Relaxed structures from a DFT study of N on O's site next to Si on Ga's site in InGaZnO4 (P2/m); Ga and Zn ordered in rows

They can include metastable forms, forms that only their symmetry keeps from distorting, and reference structures, such as a clean host or a free molecule. Many lattices were held, and may come from another functional. Learned potentials proposed many of the starting structures, and made any amorphous part.

A supercell with the defect (11 Ga, 12 In, 1 N, 47 O, 1 Si and 12 Zn atoms, charge +1, net moment 1 μB), relaxed in r2SCAN:
84
Lattice="1.6403 4.7527 -8.5799 1.5974 -6.6892 -8.6074 -9.9304 5.6838 -0.0275" pbc="T T T"
O -0.149 -0.052 -16.966
O -1.769 0.956 -15.077
O -6.57 3.752 -15.008
Zn -0.075 -0.014 -14.649
Ga -4.974 2.848 -14.623
O -3.374 -0.029 -12.805
O -6.654 5.647 -12.799
O 1.643 -2.862 -12.66
O -0.059 -0.021 -12.662
O -5.008 2.844 -12.729
O -1.699 2.839 -12.598
In -5.016 0.925 -11.7
In 1.604 0.924 -11.666
In -0.052 -1.937 -11.647
In -1.705 0.915 -11.603
In -6.677 3.77 -11.608
In -3.347 3.781 -11.547
O -6.691 7.574 -10.656
O -0.063 -3.853 -10.641
O -1.759 -1.021 -10.626
O -3.402 1.829 -10.603
O -5.04 4.725 -10.597
O -5.012 -0.997 -10.508
O 1.596 -0.962 -10.499
O -6.657 1.832 -10.537
O -0.026 1.87 -10.498
O -1.671 4.742 -10.468
Si -5.036 -1.06 -8.817
Zn -0.064 -3.84 -8.659
Zn -6.641 7.587 -8.672
Zn -1.745 -0.971 -8.645
Ga 1.597 -0.983 -8.553
Ga -6.671 1.8 -8.588
Zn -3.39 1.803 -8.607
Ga -0.034 1.881 -8.553
Zn -5.003 4.698 -8.62
Ga -3.371 7.599 -8.569
O -6.43 -1.861 -8.478
O -3.629 -1.889 -8.484
N -5.052 0.661 -8.471
Ga -1.681 4.731 -8.527
O -6.721 3.699 -8.382
O -0.039 3.767 -8.352
O -8.337 6.6 -8.363
O -0.03 -1.9 -8.269
O -8.3 0.925 -8.282
O -1.639 0.957 -8.261
O -3.289 3.768 -8.258
O -4.959 6.648 -8.263
O -6.649 1.809 -6.459
O -5.056 -0.976 -6.414
O -1.687 -0.968 -6.375
O -0.068 1.863 -6.401
O -8.355 4.688 -6.449
O -1.699 4.729 -6.429
O -6.572 7.69 -6.364
O 0.017 -3.812 -6.318
O -3.301 1.889 -6.317
O -4.927 4.775 -6.319
Ga -8.289 0.902 -6.165
Ga -4.963 6.673 -6.152
Ga -0.044 -1.924 -6.148
Ga -1.671 0.926 -6.119
Zn -6.642 3.763 -6.084
Ga -3.307 3.785 -6.137
Zn -8.277 6.64 -6.088
Zn -3.386 -1.897 -5.974
Zn -4.977 0.913 -5.96
Zn 0.015 3.804 -6.035
O -0.058 -1.916 -4.201
O -1.671 0.915 -4.173
O -3.297 3.776 -4.192
O -6.615 3.798 -4.087
O -8.231 6.638 -4.095
O -4.961 0.937 -4.011
In 0.002 1.895 -3.064
In -8.318 4.712 -3.131
In -4.945 4.731 -3.129
In -1.674 -0.97 -3.014
In -6.647 1.878 -3.049
In -3.309 1.888 -3.021
O -0.002 -0.019 -2.03
O -4.979 2.872 -1.922
Zn -9.888 5.681 -0.072

A supercell with the defect (11 Ga, 12 In, 1 N, 47 O, 1 Si and 12 Zn atoms, charge +1, net moment 1 μB), relaxed in HSE06:
84
Lattice="1.6403 4.7527 -8.5799 1.5974 -6.6892 -8.6074 -9.9304 5.6838 -0.0275" pbc="T T T"
O -0.156 -0.058 -16.971
O -1.774 0.95 -15.071
O -6.563 3.759 -14.997
Zn -0.072 -0.014 -14.643
Ga -4.972 2.852 -14.615
O -3.378 -0.033 -12.795
O -6.655 5.649 -12.794
O 1.641 -2.863 -12.65
O -0.058 -0.021 -12.652
O -5.006 2.842 -12.727
O -1.701 2.842 -12.595
In -5.016 0.926 -11.697
In 1.604 0.924 -11.666
In -0.052 -1.937 -11.649
In -1.706 0.916 -11.609
In -6.678 3.77 -11.614
In -3.345 3.78 -11.545
O -0.064 -3.851 -10.65
O -6.691 7.569 -10.668
O -1.755 -1.019 -10.638
O -3.399 1.829 -10.617
O -5.041 4.721 -10.609
O -5.009 -0.997 -10.504
O 1.598 -0.963 -10.508
O -6.658 1.836 -10.545
O -0.028 1.873 -10.509
O -1.669 4.74 -10.473
Si -5.039 -1.069 -8.814
Zn -0.067 -3.838 -8.664
Zn -1.736 -0.966 -8.653
Zn -6.64 7.58 -8.68
Ga 1.594 -0.985 -8.563
Ga -6.685 1.804 -8.599
Zn -3.376 1.81 -8.613
Ga -0.035 1.879 -8.567
Zn -5.005 4.697 -8.627
Ga -3.376 7.589 -8.573
O -6.436 -1.866 -8.492
O -3.632 -1.897 -8.487
N -5.062 0.662 -8.496
Ga -1.684 4.728 -8.534
O -6.73 3.697 -8.39
O -0.047 3.76 -8.356
O -8.347 6.594 -8.373
O -0.024 -1.897 -8.272
O -8.299 0.926 -8.287
O -1.63 0.959 -8.267
O -3.287 3.775 -8.262
O -4.957 6.648 -8.266
O -6.652 1.806 -6.46
O -5.065 -0.973 -6.434
O -1.675 -0.96 -6.364
O -0.07 1.859 -6.393
O -8.356 4.687 -6.443
O -1.705 4.725 -6.425
O -6.564 7.695 -6.354
O 0.026 -3.805 -6.312
O -3.295 1.894 -6.316
O -4.92 4.779 -6.312
Ga -8.284 0.905 -6.159
Ga -0.037 -1.92 -6.139
Ga -1.667 0.93 -6.11
Zn -6.642 3.762 -6.073
Ga -3.305 3.788 -6.128
Zn -8.279 6.639 -6.078
Ga -4.961 6.674 -6.141
Zn -3.387 -1.895 -5.977
Zn 0.015 3.801 -6.031
Zn -4.978 0.915 -5.937
O -0.056 -1.917 -4.193
O -1.675 0.919 -4.166
O -3.302 3.775 -4.184
O -6.615 3.799 -4.07
O -8.23 6.638 -4.078
O -4.961 0.938 -3.992
In 0.002 1.896 -3.063
In -8.319 4.711 -3.125
In -4.945 4.73 -3.12
In -1.676 -0.969 -3.022
In -6.648 1.877 -3.045
In -3.309 1.888 -3.015
O -0.008 -0.019 -2.044
O -4.978 2.869 -1.923
Zn -9.892 5.684 -0.081

A supercell with the defect (11 Ga, 12 In, 1 N, 47 O, 1 Si and 12 Zn atoms, charge +1, net moment 1 μB), relaxed in PBEsol:
84
Lattice="1.6403 4.7527 -8.5799 1.5974 -6.6892 -8.6074 -9.9304 5.6838 -0.0275" pbc="T T T"
O -0.144 -0.053 -16.961
O -1.77 0.945 -15.068
O -6.581 3.755 -15.01
Zn -0.074 -0.018 -14.65
Ga -4.99 2.832 -14.646
O -3.378 -0.033 -12.79
O -4.997 2.84 -12.75
O -6.66 5.648 -12.799
O 1.64 -2.864 -12.667
O -0.058 -0.021 -12.665
O -1.702 2.842 -12.618
In -5.017 0.92 -11.678
In 1.604 0.927 -11.664
In -0.053 -1.937 -11.647
In -1.706 0.915 -11.614
In -6.675 3.77 -11.622
In -3.347 3.786 -11.57
O -6.684 7.564 -10.653
O -0.071 -3.856 -10.645
O -1.749 -1.012 -10.615
O -3.395 1.84 -10.607
O -5.032 4.727 -10.611
O 1.599 -0.965 -10.505
O -6.658 1.842 -10.542
O -0.034 1.875 -10.506
O -1.68 4.748 -10.487
O -5.016 -0.981 -10.445
Zn -0.065 -3.836 -8.667
Si -5.036 -1.043 -8.707
Zn -6.638 7.578 -8.675
Zn -1.733 -0.966 -8.639
Ga 1.601 -0.984 -8.558
Ga -6.665 1.808 -8.592
Zn -3.397 1.806 -8.622
Ga -0.035 1.882 -8.56
Zn -5 4.699 -8.631
Ga -3.371 7.589 -8.576
O -6.462 -1.873 -8.457
O -3.598 -1.902 -8.475
Ga -1.687 4.731 -8.541
N -5.046 0.699 -8.407
O -6.712 3.705 -8.382
O -0.045 3.77 -8.354
O -8.339 6.6 -8.37
O -0.025 -1.902 -8.267
O -8.298 0.933 -8.28
O -1.645 0.964 -8.257
O -3.293 3.767 -8.261
O -4.958 6.643 -8.262
O -5.05 -1.01 -6.515
O -8.347 4.69 -6.452
O -1.68 -0.966 -6.377
O -6.661 1.825 -6.44
O -0.057 1.864 -6.405
O -1.701 4.729 -6.43
O -6.579 7.671 -6.366
O 0.01 -3.81 -6.318
O -3.294 1.897 -6.305
O -4.932 4.772 -6.323
Ga -8.295 0.907 -6.165
Ga -0.034 -1.922 -6.139
Ga -1.665 0.932 -6.123
Zn -6.641 3.772 -6.067
Ga -3.31 3.792 -6.129
Zn -8.281 6.632 -6.074
Ga -4.964 6.666 -6.14
Zn -3.369 -1.91 -5.988
Zn -4.977 0.904 -6.042
Zn 0.007 3.802 -6.039
O -0.047 -1.91 -4.191
O -1.665 0.916 -4.177
O -3.308 3.791 -4.183
O -4.965 0.925 -4.076
O -6.615 3.815 -4.072
O -8.229 6.634 -4.082
In -6.644 1.876 -3.075
In -3.315 1.887 -3.057
In 0.001 1.897 -3.061
In -8.309 4.719 -3.086
In -4.954 4.739 -3.081
In -1.674 -0.967 -3.022
O -0.012 -0.014 -2.021
O -4.978 2.85 -1.933
Zn -9.897 5.689 -0.07

A supercell with the defect (11 Ga, 12 In, 1 N, 47 O, 1 Si and 12 Zn atoms, charge +1, net moment 1 μB), relaxed in RPBE:
84
Lattice="1.6403 4.7527 -8.5799 1.5974 -6.6892 -8.6074 -9.9304 5.6838 -0.0275" pbc="T T T"
O -0.146 -0.05 -16.965
O -1.771 0.952 -15.066
O -6.578 3.754 -15.008
Zn -0.077 -0.013 -14.651
Ga -4.984 2.836 -14.645
O -3.375 -0.03 -12.791
O -6.656 5.647 -12.8
O 1.643 -2.86 -12.67
O -0.061 -0.019 -12.668
O -4.989 2.846 -12.75
O -1.705 2.843 -12.614
In -5.016 0.921 -11.681
In 1.605 0.926 -11.668
In -0.052 -1.936 -11.647
In -1.706 0.915 -11.606
In -6.673 3.77 -11.62
In -3.347 3.785 -11.551
O -6.687 7.564 -10.651
O -0.067 -3.856 -10.644
O -1.75 -1.017 -10.613
O -3.398 1.836 -10.597
O -5.036 4.729 -10.603
O 1.598 -0.963 -10.506
O -6.658 1.841 -10.543
O -0.031 1.874 -10.504
O -1.675 4.75 -10.481
O -5.017 -0.983 -10.448
Zn -0.067 -3.837 -8.665
Si -5.038 -1.047 -8.717
Zn -6.642 7.579 -8.673
Zn -1.745 -0.973 -8.635
Ga 1.599 -0.986 -8.561
Ga -6.664 1.804 -8.594
Zn -3.403 1.802 -8.61
Ga -0.035 1.881 -8.56
Zn -5.003 4.696 -8.623
Ga -3.372 7.592 -8.578
O -6.457 -1.872 -8.465
O -3.604 -1.897 -8.48
Ga -1.685 4.732 -8.539
N -5.052 0.687 -8.427
O -6.715 3.702 -8.388
O -0.042 3.77 -8.357
O -8.339 6.598 -8.371
O -0.029 -1.901 -8.274
O -8.3 0.932 -8.287
O -1.645 0.962 -8.264
O -3.291 3.765 -8.269
O -4.959 6.643 -8.268
O -5.05 -1.002 -6.53
O -1.684 -0.968 -6.373
O -6.656 1.821 -6.439
O -0.058 1.865 -6.397
O -8.348 4.689 -6.445
O -1.7 4.731 -6.423
O -6.579 7.675 -6.366
O 0.01 -3.811 -6.312
O -3.297 1.895 -6.304
O -4.932 4.772 -6.317
Ga -8.294 0.906 -6.164
Ga -0.036 -1.922 -6.138
Ga -1.664 0.931 -6.122
Zn -6.64 3.769 -6.071
Ga -3.308 3.792 -6.128
Zn -8.276 6.633 -6.078
Ga -4.963 6.668 -6.139
Zn -3.376 -1.903 -5.983
Zn -4.975 0.902 -6.025
Zn 0.012 3.806 -6.041
O -0.048 -1.908 -4.192
O -1.666 0.916 -4.178
O -3.305 3.789 -4.184
O -4.963 0.921 -4.064
O -6.614 3.813 -4.077
O -8.226 6.635 -4.088
In -6.644 1.877 -3.071
In -3.313 1.888 -3.052
In 0.003 1.898 -3.067
In -8.308 4.719 -3.089
In -4.955 4.74 -3.086
In -1.673 -0.967 -3.02
O -0.011 -0.012 -2.02
O -4.978 2.853 -1.933
Zn -9.892 5.685 -0.07
